Relaxed point defects in HfMgCu2O4 (P2/m)

Each is one defect in a periodic cell, named by the atoms that it adds and removes. Nearby atoms may have rearranged, and its site needn't be the most stable one. Unless it was free, the lattice is the bulk crystal's, which may come from another functional.

O in place of one Mg atom (Cu18Hf9Mg8O37, charge -4), loosely relaxed in r2SCAN:
72
Lattice="0 9.6296 0 7.2517 3.2099 -5.703 -9.0802 3.2099 -5.7173" pbc="T T T"
Hf -1.799 12.829 -11.337
O -2.766 8.033 -10.391
O -2.721 11.26 -10.386
O -2.718 14.4 -10.38
O -0.211 5.859 -10.168
O -0.212 10.19 -10.194
Cu -2.713 8.057 -8.57
Cu -2.621 11.244 -8.56
Cu -5.409 12.665 -8.602
Cu -0.043 12.878 -8.594
Cu -2.579 14.394 -8.56
Cu -5.403 9.614 -8.529
Cu -0.125 9.88 -8.458
Cu -0.089 6.145 -8.426
O -5.262 6.718 -6.824
O 2.765 11.2 -6.776
O -5.241 12.548 -6.813
O -2.732 4.806 -6.724
O 2.731 4.897 -6.73
O 5.395 6.544 -6.664
O -2.656 8.026 -6.728
O 2.694 7.973 -6.711
O -5.366 9.634 -6.7
O 0.003 9.607 -6.655
O 5.494 9.628 -6.713
O -2.651 11.242 -6.71
O 0.019 12.866 -6.744
O 0.054 6.415 -6.621
O 5.377 12.714 -6.633
Hf 1.879 12.844 -5.862
Hf -8.883 3.349 -5.772
O -7.563 4.806 -5.759
Mg 4.635 4.828 -5.776
Hf -8.876 6.272 -5.797
Hf -3.558 9.635 -5.776
Hf 1.85 9.622 -5.794
Hf -3.677 3.23 -5.676
Mg -0.915 4.805 -5.657
Hf -3.683 6.398 -5.72
Mg -0.899 8.013 -5.653
Mg 4.598 8.026 -5.667
Mg -6.332 8.058 -5.692
Mg -6.335 11.209 -5.693
Mg -0.887 11.256 -5.664
Hf 1.831 6.416 -5.596
Mg 4.597 11.22 -5.635
O 1.034 11.262 -4.836
O -1.804 3.192 -4.674
O 3.53 3.224 -4.703
O 0.97 4.746 -4.709
O -1.822 6.439 -4.685
O -4.424 8.059 -4.693
O 0.968 8.069 -4.676
O -7.226 9.632 -4.737
O 3.581 9.613 -4.708
O -4.434 11.196 -4.667
O -4.341 4.829 -4.631
O 3.603 6.417 -4.635
O -1.828 9.63 -4.638
Cu 0.747 1.72 -3.056
Cu 3.609 3.397 -2.89
Cu 0.977 4.722 -2.874
Cu -4.265 8.108 -2.879
Cu -4.401 1.629 -2.848
Cu -1.871 3.255 -2.807
Cu -4.317 4.717 -2.822
Cu -1.839 6.439 -2.841
Cu 0.958 8.033 -2.85
Cu -1.882 9.577 -2.772
O -0.223 1.573 -1.608
O 0.909 4.83 -1.065
O 0.909 8.008 -1.045

O in place of one Mg atom (Cu18Hf9Mg8O37, charge -3, atomic moments summing to 0.9 μB), loosely relaxed in r2SCAN:
72
Lattice="0 9.6296 0 7.2517 3.2099 -5.703 -9.0802 3.2099 -5.7173" pbc="T T T"
Hf -1.813 12.831 -11.353
O -2.718 8.032 -10.383
O -2.708 11.24 -10.394
O -2.706 14.423 -10.385
O -0.181 5.954 -10.185
O -0.179 10.089 -10.212
Cu -2.703 8.05 -8.555
Cu -2.629 11.238 -8.561
Cu -0.056 12.874 -8.583
Cu -2.591 14.408 -8.558
Cu -5.411 9.616 -8.529
Cu -0.115 9.861 -8.455
Cu -0.085 6.16 -8.422
O -5.269 6.716 -6.827
O 2.768 11.207 -6.771
O -5.258 12.547 -6.817
O -2.741 4.806 -6.725
O 2.736 4.898 -6.728
O 5.425 6.515 -6.671
O -2.665 8.027 -6.718
O 2.7 7.97 -6.713
O -5.381 9.633 -6.697
O 0.004 9.608 -6.654
O 5.488 9.627 -6.711
O -2.663 11.239 -6.715
O 0.016 12.871 -6.74
O 0.056 6.409 -6.617
O 5.412 12.743 -6.64
O -7.543 4.808 -5.926
Hf 1.872 12.853 -5.868
Hf -8.916 6.334 -5.761
Hf -3.569 9.636 -5.771
Hf 1.852 9.619 -5.795
Hf -3.687 3.228 -5.687
Hf -8.921 3.287 -5.732
Mg 4.617 4.827 -5.729
Hf -3.689 6.397 -5.718
Mg 4.588 8.016 -5.678
Mg -6.327 8.055 -5.688
Mg -6.33 11.208 -5.687
Mg -0.896 11.257 -5.672
Mg -0.921 4.805 -5.65
Hf 1.83 6.417 -5.595
Mg -0.903 8.013 -5.648
Mg 4.588 11.23 -5.645
O 1.027 11.266 -4.839
O -1.814 3.191 -4.672
O 3.541 3.229 -4.713
O 0.976 4.747 -4.702
O -1.828 6.437 -4.681
O -4.44 8.059 -4.689
O 0.974 8.069 -4.671
O -7.252 9.629 -4.723
O 3.588 9.617 -4.712
O -4.445 11.199 -4.663
O -4.359 4.824 -4.637
O 3.618 6.413 -4.64
O -1.835 9.631 -4.636
Cu 0.723 11.331 -3.077
Cu 3.623 3.397 -2.897
Cu 0.987 4.754 -2.87
Cu -4.311 8.082 -2.877
Cu 3.67 9.455 -2.889
Cu -4.404 1.632 -2.845
Cu -1.875 3.258 -2.815
Cu -4.346 4.74 -2.828
Cu -1.848 6.433 -2.842
Cu 0.97 8.023 -2.846
Cu -1.883 9.574 -2.78
O -0.047 1.577 -1.516
O 0.902 4.831 -1.056
O 0.901 8.008 -1.036

O in place of one Hf atom (Cu18Hf8Mg9O37, charge -2, atomic moments summing to 2 μB), loosely relaxed in r2SCAN:
72
Lattice="0 9.6296 0 7.2517 3.2099 -5.703 -9.0802 3.2099 -5.7173" pbc="T T T"
O -2.701 11.225 -10.449
O -2.927 8.276 -10.34
O -2.94 14.17 -10.32
O -0.958 6.528 -9.704
Cu 2.708 7.922 -8.559
Cu -2.87 8.166 -8.571
Cu -5.416 9.616 -8.586
Cu -0.008 9.652 -8.595
Cu -2.745 11.206 -8.632
Cu 0.03 12.819 -8.589
Cu -2.907 14.311 -8.557
Cu 0.471 6.374 -8.442
O 4.989 12.845 -6.896
O 5.429 6.438 -6.798
O -5.411 9.606 -6.755
O -0.011 9.622 -6.759
O 5.416 9.606 -6.78
O -2.764 11.242 -6.784
O 2.636 11.197 -6.78
O -5.409 12.839 -6.767
O -0.013 12.85 -6.755
O -2.767 4.833 -6.732
O 2.6 4.902 -6.74
O -5.374 6.436 -6.748
O 0.047 6.41 -6.662
O -2.746 7.995 -6.744
O 2.635 7.971 -6.729
Mg -6.406 4.845 -5.828
Mg 4.576 4.791 -5.759
Hf -3.634 9.626 -5.786
Hf 1.799 9.621 -5.752
Mg -6.413 11.193 -5.827
Hf 1.829 12.84 -5.818
Mg -0.915 4.805 -5.728
Hf -3.643 6.426 -5.681
Mg -6.429 8.023 -5.733
Mg -0.921 8.024 -5.745
Mg 4.575 8.018 -5.739
Hf 7.222 9.747 -5.719
Mg -0.912 11.238 -5.744
Mg 4.575 11.267 -5.747
Hf -3.645 12.836 -5.749
Hf 1.798 6.419 -5.528
O -1.846 9.633 -4.753
O 0.919 11.246 -4.755
O -1.853 3.202 -4.746
O 3.501 3.21 -4.69
O 0.913 4.75 -4.674
O -4.496 4.803 -4.695
O -7.261 6.407 -4.712
O -1.83 6.415 -4.722
O 3.609 6.446 -4.695
O -4.516 8.051 -4.72
O 0.873 8.075 -4.69
O -7.267 9.635 -4.702
O 3.53 9.599 -4.722
O -4.484 11.221 -4.719
O -6.866 3.202 -4.609
Cu -4.549 1.665 -2.873
Cu 1.024 1.74 -2.924
Cu -1.848 3.238 -2.909
Cu 3.586 3.195 -2.865
Cu -1.834 6.377 -2.89
Cu 0.94 7.938 -2.871
Cu -4.538 8.075 -2.896
Cu -2.041 9.631 -2.928
Cu 3.643 9.651 -2.892
Cu 0.882 4.785 -2.83
O 1.011 1.797 -1.147
O 0.982 7.854 -1.102
O 0.858 4.812 -1.011
Hf -0.024 3.079 -0.025

O in place of one Hf atom (Cu18Hf8Mg9O37, charge -4), loosely relaxed in r2SCAN:
72
Lattice="0 9.6296 0 7.2517 3.2099 -5.703 -9.0802 3.2099 -5.7173" pbc="T T T"
O -2.918 8.173 -10.378
O -2.765 11.229 -10.405
O -2.89 14.245 -10.318
Cu -2.884 8.1 -8.61
Cu -0.044 9.581 -8.589
Cu -2.838 11.306 -8.573
Cu 0.019 12.792 -8.588
Cu -5.384 12.891 -8.599
Cu -2.927 14.273 -8.533
Cu 2.856 8.147 -8.425
Cu 0.6 6.684 -8.337
O 4.803 12.842 -6.906
O 5.359 6.457 -6.756
O -2.705 8.027 -6.799
O -5.446 9.535 -6.772
O -0.017 9.632 -6.753
O 5.408 9.612 -6.763
O 2.577 11.147 -6.811
O -5.361 12.852 -6.772
O -0.035 12.865 -6.759
O -2.825 4.725 -6.704
O 2.571 4.936 -6.74
O -5.452 6.337 -6.705
O -0.027 6.418 -6.652
O -2.85 11.327 -6.726
O 2.639 8.021 -6.621
Mg -6.602 4.735 -5.902
Hf 1.853 12.84 -5.897
Mg 4.536 4.782 -5.756
Hf -3.603 6.421 -5.826
Hf -3.631 9.639 -5.84
Mg -6.432 11.115 -5.847
Mg -0.979 11.283 -5.764
Mg -0.969 4.778 -5.71
Hf 7.164 6.305 -5.711
Mg -6.435 7.952 -5.717
Mg -0.937 8.046 -5.731
Mg 4.522 8.038 -5.703
Hf 1.758 9.656 -5.677
Hf 7.203 9.725 -5.683
Mg 4.575 11.279 -5.735
Hf 1.74 6.412 -5.562
Hf -3.845 3.253 -5.439
O -7.253 3.016 -4.898
O -4.495 8.021 -4.778
O -1.864 9.646 -4.782
O 0.873 11.299 -4.788
O -1.895 3.173 -4.704
O 3.436 3.196 -4.658
O 0.889 4.736 -4.691
O -7.342 6.36 -4.711
O 3.559 6.419 -4.691
O -1.814 6.478 -4.743
O 0.836 8.078 -4.687
O -7.289 9.541 -4.701
O 3.54 9.66 -4.705
O -4.553 11.068 -4.705
O -4.109 5.039 -4.5
O -5.971 3.633 -4.318
Cu 0.885 1.789 -2.975
Cu -2.162 9.627 -2.955
Cu -1.896 3.217 -2.873
Cu 3.607 6.348 -2.875
Cu -1.83 6.431 -2.894
Cu 0.9 7.862 -2.89
Cu -4.477 8.109 -2.934
Cu -4.534 11.043 -2.855
Cu 3.549 3.149 -2.832
Cu 0.85 4.775 -2.839
O 0.856 1.839 -1.207
O 0.962 7.753 -1.132
O 0.816 4.792 -1.006

O in place of one Hf atom (Cu18Hf8Mg9O37, charge -6), loosely relaxed in r2SCAN:
72
Lattice="0 9.6296 0 7.2517 3.2099 -5.703 -9.0802 3.2099 -5.7173" pbc="T T T"
Hf -1.809 12.878 -11.375
O -2.898 8.199 -10.497
O -2.651 11.203 -10.405
O -2.767 14.227 -10.257
Cu -2.792 8.198 -8.691
Cu -2.62 11.158 -8.58
Cu -0.196 9.61 -8.535
Cu -5.431 9.655 -8.467
Cu 0.059 12.81 -8.528
Cu -2.723 14.283 -8.479
Cu -5.634 6.222 -8.411
Cu 0.292 6.349 -8.407
O 2.428 10.96 -6.869
O -7.685 4.957 -6.799
O -2.683 7.977 -6.83
O 4.273 12.663 -6.816
O -2.688 4.742 -6.656
O 2.691 5.026 -6.721
O 5.263 6.783 -6.717
O -5.414 9.576 -6.652
O -0.053 9.571 -6.683
O 5.456 9.708 -6.679
O -2.694 11.275 -6.724
O -5.244 12.79 -6.707
O 0.138 12.842 -6.71
O -5.362 6.442 -6.619
O 0.007 6.388 -6.588
O 2.599 8.012 -6.634
Mg 4.77 4.841 -6.205
Hf 2.133 12.776 -5.96
Hf -3.565 6.399 -5.767
Hf -3.558 9.61 -5.829
Mg -0.815 4.733 -5.666
Mg -0.913 7.994 -5.672
Mg -6.381 11.229 -5.653
Mg -0.852 11.258 -5.685
Mg -6.405 7.946 -5.635
Hf 1.731 9.621 -5.589
Hf -3.651 3.185 -5.513
Mg -6.355 4.777 -5.464
Hf 1.818 6.414 -5.521
Mg 4.552 8.111 -5.54
Mg 4.623 11.212 -5.516
O -1.77 3.179 -4.701
O 1.043 4.694 -4.687
O -7.37 6.383 -4.657
O -1.827 6.415 -4.654
O -4.395 8.013 -4.743
O -1.85 9.593 -4.701
O -4.394 11.099 -4.675
O 0.951 11.277 -4.728
O -4.399 4.893 -4.618
O 0.828 8.019 -4.596
O -7.235 9.554 -4.642
O 3.559 9.645 -4.648
O 3.429 2.98 -4.496
O 3.536 6.58 -4.542
O -6.656 3.127 -4.449
Cu -4.528 1.811 -2.867
Cu -4.278 8.003 -2.9
Cu 1.042 11.134 -2.857
Cu -1.969 3.262 -2.847
Cu -4.329 4.637 -2.759
Cu 1.041 4.715 -2.85
Cu -1.887 6.46 -2.807
Cu 1.006 8.02 -2.775
Cu -2.226 9.623 -2.831
Cu 3.552 9.693 -2.796
O -0.963 1.62 -1.967
O 0.886 4.757 -1.031
O 1.051 7.804 -1.012
Hf -0.046 2.914 -0.363

O in place of one Hf atom (Cu18Hf8Mg9O37, charge -3, atomic moments summing to 1 μB), loosely relaxed in r2SCAN:
72
Lattice="0 9.6296 0 7.2517 3.2099 -5.703 -9.0802 3.2099 -5.7173" pbc="T T T"
O -2.92 8.156 -10.38
O -2.763 11.218 -10.407
O -2.902 14.226 -10.318
Cu -2.896 8.116 -8.613
Cu -0.05 9.573 -8.595
Cu -2.848 11.306 -8.577
Cu 0.01 12.784 -8.588
Cu -5.378 12.891 -8.599
Cu 2.697 14.306 -8.551
Cu -2.964 14.252 -8.537
Cu 0.631 6.726 -8.358
Cu 2.93 8.144 -8.415
O 4.869 12.84 -6.917
O 5.354 6.449 -6.759
O -2.706 8.03 -6.802
O -5.457 9.542 -6.768
O -0.015 9.626 -6.763
O 5.396 9.604 -6.773
O 2.586 11.164 -6.81
O -5.38 12.849 -6.768
O -0.044 12.864 -6.761
O -2.835 4.733 -6.711
O 2.566 4.927 -6.73
O -5.442 6.346 -6.712
O 0.007 6.429 -6.674
O -2.854 11.334 -6.729
O 2.629 8.004 -6.63
Mg -6.588 4.76 -5.924
Hf -3.639 9.644 -5.862
Hf 1.827 12.835 -5.868
Mg 4.529 4.777 -5.756
Hf -3.602 6.431 -5.822
Mg -6.439 11.112 -5.842
Mg -0.984 11.281 -5.763
Mg -0.975 4.78 -5.729
Hf 7.158 6.29 -5.713
Mg -6.441 7.954 -5.72
Mg 4.522 8.027 -5.696
Mg -0.934 8.05 -5.736
Hf 1.763 9.656 -5.685
Hf 7.2 9.717 -5.687
Mg 4.568 11.278 -5.736
Hf -3.837 3.253 -5.455
Hf 1.742 6.41 -5.516
O -7.224 3.015 -4.819
O -1.8 6.475 -4.751
O -4.495 8.029 -4.772
O -1.878 9.644 -4.782
O 0.865 11.284 -4.786
O -1.898 3.176 -4.706
O 3.443 3.197 -4.67
O 0.871 4.734 -4.684
O -7.338 6.349 -4.714
O 3.569 6.414 -4.686
O 0.838 8.086 -4.679
O -7.295 9.54 -4.698
O 3.533 9.648 -4.705
O -4.546 11.072 -4.692
O -4.098 5.043 -4.495
O -5.947 3.665 -4.331
Cu 0.887 1.783 -2.973
Cu -2.155 9.625 -2.958
Cu -1.9 3.22 -2.875
Cu 3.614 6.349 -2.871
Cu -1.826 6.405 -2.901
Cu 0.896 7.881 -2.878
Cu -4.512 8.097 -2.934
Cu 3.561 3.154 -2.842
Cu 0.836 4.763 -2.833
O 0.857 1.83 -1.206
O 0.956 7.762 -1.121
O 0.808 4.785 -1.005

O in place of one Hf atom (Cu18Hf8Mg9O37, charge -5, atomic moments summing to 0.9 μB), loosely relaxed in r2SCAN:
72
Lattice="0 9.6296 0 7.2517 3.2099 -5.703 -9.0802 3.2099 -5.7173" pbc="T T T"
Hf -1.832 12.903 -11.355
O -2.786 8.222 -10.443
O -2.685 11.164 -10.433
O -2.86 14.21 -10.259
Cu -2.69 8.137 -8.659
Cu -0.133 9.627 -8.582
Cu -2.675 11.175 -8.599
Cu -5.505 6.338 -8.495
Cu 2.799 7.769 -8.478
Cu -0.019 12.793 -8.484
Cu -2.848 14.282 -8.482
Cu 0.368 6.359 -8.425
O -2.691 7.964 -6.805
O 2.608 11.157 -6.769
O -5.282 12.776 -6.768
O 4.927 12.817 -6.842
O -2.772 4.722 -6.654
O 2.589 4.852 -6.654
O -5.406 6.405 -6.674
O 5.199 6.431 -6.67
O -5.442 9.582 -6.662
O -0.007 9.593 -6.733
O 5.441 9.598 -6.715
O -2.755 11.261 -6.737
O -0.016 12.781 -6.652
O 0.001 6.373 -6.617
O 2.634 7.927 -6.637
Hf -3.588 9.608 -5.859
Hf -3.603 6.386 -5.772
Hf 1.85 12.792 -5.761
Mg -0.945 4.738 -5.666
Mg 4.581 4.756 -5.672
Mg -0.913 7.991 -5.703
Hf 1.79 9.585 -5.729
Mg -6.423 11.222 -5.661
Mg 4.621 11.252 -5.691
Mg -6.405 7.999 -5.612
Mg 4.558 7.989 -5.618
Mg -0.928 11.218 -5.64
Hf -3.784 3.171 -5.456
Mg -6.385 4.782 -5.527
Hf 1.755 6.365 -5.488
O -1.891 3.162 -4.685
O 0.888 4.702 -4.654
O -7.328 6.407 -4.702
O -1.839 6.407 -4.679
O -4.436 8.006 -4.727
O -1.839 9.575 -4.74
O 3.552 9.607 -4.695
O 0.961 11.164 -4.677
O 3.489 3.157 -4.595
O -4.426 4.93 -4.603
O 3.545 6.391 -4.581
O 0.863 8.051 -4.634
O -7.263 9.611 -4.592
O -4.381 11.029 -4.637
O -6.45 3.14 -4.446
Cu -4.378 8.066 -2.887
Cu -2.069 9.566 -2.894
Cu 3.632 9.655 -2.863
Cu -4.418 1.642 -2.793
Cu -2.037 3.192 -2.821
Cu 0.92 4.804 -2.798
Cu -1.829 6.416 -2.837
Cu 3.501 6.361 -2.763
Cu 0.936 7.929 -2.794
Cu 1.125 11.132 -2.773
O -0.075 2.955 -2.474
O 1.167 1.473 -0.952
O 1.004 7.822 -1.012
O 0.946 4.864 -0.938
Hf -0.004 3.01 -0.335

Cu in place of one O atom (Cu19Hf9Mg9O35, charge +1), loosely relaxed in r2SCAN:
72
Lattice="0 9.6296 0 7.2517 3.2099 -5.703 -9.0802 3.2099 -5.7173" pbc="T T T"
Hf -1.832 12.84 -11.397
O -2.718 8.013 -10.383
O -2.716 11.233 -10.385
O -2.705 14.444 -10.344
Cu -5.346 6.427 -8.567
Cu 0.052 9.525 -8.637
Cu -2.775 11.298 -8.556
Cu -5.412 12.854 -8.559
Cu -0.045 12.887 -8.565
Cu -2.808 4.851 -8.481
Cu -0.307 6.268 -8.51
Cu -2.758 7.876 -8.547
O 2.674 4.805 -6.759
O 2.724 8.021 -6.773
O -5.43 9.607 -6.758
O 0.036 9.593 -6.79
O -5.328 6.415 -6.709
O -0.029 6.381 -6.703
O 5.449 6.42 -6.719
O -2.756 7.946 -6.702
O 5.463 9.642 -6.701
O 2.705 11.242 -6.742
O -2.768 11.271 -6.724
O 0.022 12.849 -6.731
O 5.465 12.823 -6.733
O -5.39 12.869 -6.702
O -2.86 4.808 -6.604
Mg -6.448 4.883 -6.119
Hf 1.82 6.431 -5.771
Hf -3.623 9.615 -5.786
Hf 1.836 9.61 -5.782
Mg -6.358 11.2 -5.758
Mg -0.89 11.212 -5.757
Hf 1.804 3.208 -5.693
Mg -0.907 4.796 -5.672
Mg 4.507 4.809 -5.716
Hf 7.212 6.419 -5.686
Mg -6.361 8.029 -5.715
Mg -0.886 8.028 -5.708
Mg 4.511 8.021 -5.673
Mg 4.516 11.231 -5.679
Hf 7.2 12.824 -5.702
Hf -3.619 3.158 -5.596
Hf -3.609 6.449 -5.57
O -7.283 6.373 -4.784
O -7.297 3.214 -4.674
O -1.805 3.172 -4.686
O 3.601 3.211 -4.687
O 0.958 4.822 -4.681
O -1.788 6.439 -4.655
O 3.576 6.4 -4.707
O 0.955 8.027 -4.712
O -4.526 8.069 -4.687
O -7.296 9.636 -4.701
O -1.857 9.618 -4.728
O 3.585 9.631 -4.68
O -4.533 11.152 -4.709
O 0.926 11.206 -4.736
Cu -5.689 4.106 -3.858
Cu -3.858 5.026 -3.001
Cu -4.569 1.728 -2.886
Cu -1.88 3.222 -2.852
Cu 3.608 6.378 -2.874
Cu -4.491 7.906 -2.865
Cu 0.898 8.035 -2.868
Cu -1.776 9.614 -2.882
Cu 0.778 11.152 -2.917
Cu 0.93 4.86 -2.847
Cu -1.816 6.447 -2.829
O 0.774 1.585 -1.083
O 0.856 4.812 -1.012
O 0.864 8.03 -1.019

Cu in place of one O atom (Cu19Hf9Mg9O35, charge +3), loosely relaxed in r2SCAN:
72
Lattice="0 9.6296 0 7.2517 3.2099 -5.703 -9.0802 3.2099 -5.7173" pbc="T T T"
Hf -1.825 12.829 -11.411
O -2.692 14.526 -10.453
O -2.621 7.925 -10.446
O -2.68 11.228 -10.404
Cu -2.5 7.852 -8.608
Cu 0.038 9.873 -8.648
Cu -2.722 11.276 -8.584
Cu 0.041 12.756 -8.611
Cu -2.898 14.467 -8.62
Cu -0.596 5.41 -8.299
Cu 0.227 7.639 -8.232
O -2.801 4.772 -6.771
O 2.648 4.837 -6.778
O 0.017 6.404 -6.773
O -5.333 6.488 -6.824
O -2.681 7.989 -6.774
O -5.365 9.55 -6.825
O 0.056 9.641 -6.809
O 2.669 11.2 -6.76
O -2.781 11.274 -6.766
O -0.005 12.846 -6.771
O 5.309 12.848 -6.831
O 5.504 6.376 -6.717
O 2.671 8.028 -6.745
O 5.485 9.653 -6.709
O -5.551 12.834 -6.649
Mg -6.261 4.986 -5.942
Mg -6.265 11.058 -5.921
Mg -6.309 8.026 -5.793
Hf -3.586 9.608 -5.798
Hf 1.814 12.834 -5.775
Hf -3.672 3.193 -5.677
Mg 4.486 4.841 -5.715
Hf -9.07 6.42 -5.718
Hf -3.59 6.424 -5.725
Hf 1.831 6.409 -5.675
Mg 4.534 8.029 -5.736
Hf 1.805 9.634 -5.673
Mg 4.471 11.191 -5.698
Mg -0.922 11.252 -5.743
Mg -0.935 4.752 -5.574
Mg -0.924 8.022 -5.628
O 3.594 3.214 -4.757
O -7.228 6.443 -4.767
O -1.815 9.647 -4.772
O -1.898 3.186 -4.681
O -4.548 4.846 -4.718
O 0.937 4.797 -4.703
O -1.827 6.386 -4.688
O 3.617 6.423 -4.744
O -4.466 8.033 -4.729
O 0.909 8.015 -4.69
O -7.245 9.637 -4.738
O 3.588 9.616 -4.663
O -4.544 11.17 -4.746
O 0.92 11.254 -4.707
Cu -1.841 9.668 -2.954
Cu 3.678 3.236 -2.932
Cu 0.919 4.833 -2.865
Cu -4.552 4.862 -2.881
Cu 3.606 6.38 -2.923
Cu -4.526 8.02 -2.893
Cu -4.579 11.18 -2.91
Cu 0.939 11.166 -2.865
Cu -1.833 3.165 -2.848
Cu -1.808 6.41 -2.846
Cu 0.948 8.075 -2.842
Cu 3.532 9.63 -2.809
O 0.945 1.556 -1.005
O 0.873 4.822 -1.031
O 0.941 8.063 -0.982
Hf -0.217 9.627 -0.307

Cu in place of one O atom (Cu19Hf9Mg9O35, charge -1), loosely relaxed in r2SCAN:
72
Lattice="0 9.6296 0 7.2517 3.2099 -5.703 -9.0802 3.2099 -5.7173" pbc="T T T"
Hf -1.922 12.848 -11.131
O -2.779 11.072 -10.463
O -2.675 8.041 -10.415
O -2.766 14.622 -10.422
Cu 0.064 6.523 -8.574
Cu -2.736 8.036 -8.57
Cu 2.081 8.342 -8.627
Cu -0.016 9.625 -8.579
Cu 2.651 10.965 -8.553
Cu -2.792 11.683 -8.634
Cu -0.27 12.84 -8.561
Cu -5.253 12.884 -8.581
Cu -2.805 13.979 -8.605
Cu -5.487 6.388 -8.534
O 2.655 4.854 -6.794
O 5.439 6.34 -6.8
O -2.654 10.952 -6.787
O -2.773 4.958 -6.687
O -5.409 6.359 -6.663
O 0.026 6.45 -6.732
O -2.771 8.014 -6.714
O 2.63 8.044 -6.7
O -5.394 9.63 -6.731
O 0.056 9.604 -6.74
O 5.491 9.643 -6.675
O 2.673 11.221 -6.729
O -0.025 12.85 -6.723
O -5.463 12.914 -6.701
O 5.414 12.884 -6.73
Hf -3.526 12.746 -6.274
Mg 4.515 8.005 -5.786
Hf 1.796 12.862 -5.794
Mg -6.398 4.815 -5.66
Mg 4.53 4.816 -5.673
Mg -0.913 4.852 -5.727
Hf 1.813 6.441 -5.704
Hf -3.627 6.484 -5.678
Mg -0.907 8.035 -5.72
Mg -6.389 8.059 -5.73
Mg -6.363 11.247 -5.702
Mg -0.899 11.18 -5.747
Mg 4.518 11.271 -5.716
Hf 1.823 9.625 -5.637
Hf -3.651 9.658 -5.606
O -1.9 3.199 -4.788
O -4.465 11.322 -4.795
O -7.324 3.228 -4.702
O 3.526 3.231 -4.677
O 0.929 4.813 -4.693
O -7.344 6.446 -4.713
O -1.803 6.449 -4.66
O 3.595 6.411 -4.701
O -4.563 8.042 -4.664
O -7.265 9.643 -4.695
O -1.805 9.601 -4.671
O 3.61 9.647 -4.709
O 0.905 11.272 -4.713
O 0.917 8.023 -4.635
Cu -3.32 4.398 -3.898
Cu 0.859 1.659 -2.888
Cu -4.454 1.942 -2.945
Cu -1.722 2.93 -2.924
Cu 3.625 6.408 -2.854
Cu 0.911 4.887 -2.842
Cu -1.801 6.426 -2.814
Cu 0.842 7.942 -2.798
Cu -1.77 9.679 -2.849
O 0.905 1.606 -1.066
O 0.854 4.889 -1.003
O 0.853 7.97 -0.966
Hf -0.012 3.232 -0.103
Hf -0.006 9.625 -0.069

Cu in place of one O atom (Cu19Hf9Mg9O35, charge -3), loosely relaxed in r2SCAN:
72
Lattice="0 9.6296 0 7.2517 3.2099 -5.703 -9.0802 3.2099 -5.7173" pbc="T T T"
Hf -1.92 6.398 -11.055
O -2.813 14.252 -10.464
O -2.793 8.167 -10.39
O -2.679 11.266 -10.405
Cu 1.318 7.124 -9.36
Cu 0.196 9.485 -8.641
Cu -2.732 11.432 -8.556
Cu -5.323 12.916 -8.556
Cu -0.196 12.978 -8.605
Cu -2.765 4.967 -8.458
Cu -0.705 6.17 -8.455
Cu -5.265 6.383 -8.527
Cu -2.725 7.414 -8.534
O 2.728 4.737 -6.789
O -5.443 9.626 -6.781
O 0.029 9.608 -6.785
O 5.401 9.574 -6.755
O 2.691 11.288 -6.796
O 0.033 12.863 -6.771
O -5.336 6.39 -6.651
O 0.052 6.422 -6.708
O 5.431 6.47 -6.737
O -2.76 8.005 -6.652
O 2.807 8.05 -6.684
O -2.753 11.297 -6.706
O 5.509 12.842 -6.662
O -5.297 12.871 -6.704
O -2.949 4.809 -6.438
Mg -6.466 4.822 -6.083
Hf 1.872 6.424 -5.905
Hf 1.87 9.628 -5.851
Mg -6.352 11.219 -5.784
Mg -0.884 11.224 -5.762
Mg 4.516 11.227 -5.755
Mg -0.912 4.831 -5.725
Mg 4.527 4.812 -5.726
Hf 7.214 6.414 -5.722
Mg -6.354 8.045 -5.691
Mg -0.861 8.04 -5.718
Hf -3.627 9.625 -5.745
Hf 1.829 12.84 -5.738
Mg 4.535 8.037 -5.617
Hf -3.597 6.505 -5.465
Hf -3.635 3.152 -5.444
O -7.21 3.252 -4.894
O -7.304 6.388 -4.777
O -7.363 9.661 -4.751
O -1.718 3.169 -4.705
O 3.596 3.197 -4.659
O 0.98 4.834 -4.733
O 3.588 6.388 -4.712
O -1.692 6.471 -4.72
O 0.998 8.045 -4.736
O -4.57 8.179 -4.671
O -1.822 9.653 -4.68
O 3.58 9.678 -4.672
O -4.543 11.087 -4.683
O 0.942 11.21 -4.734
Cu -4.011 4.878 -3.047
Cu -1.89 3.265 -2.872
Cu 0.939 4.856 -2.909
Cu -1.94 6.364 -2.89
Cu 3.59 6.377 -2.888
Cu -4.463 7.2 -2.904
Cu 0.868 8.114 -2.889
Cu 0.735 11.12 -2.9
Cu -4.343 2.395 -2.841
Cu -1.669 9.662 -2.822
O 0.739 1.582 -1.06
O 0.9 4.784 -1.08
O 0.837 8.095 -1.035
Hf -0.017 6.446 -0.164
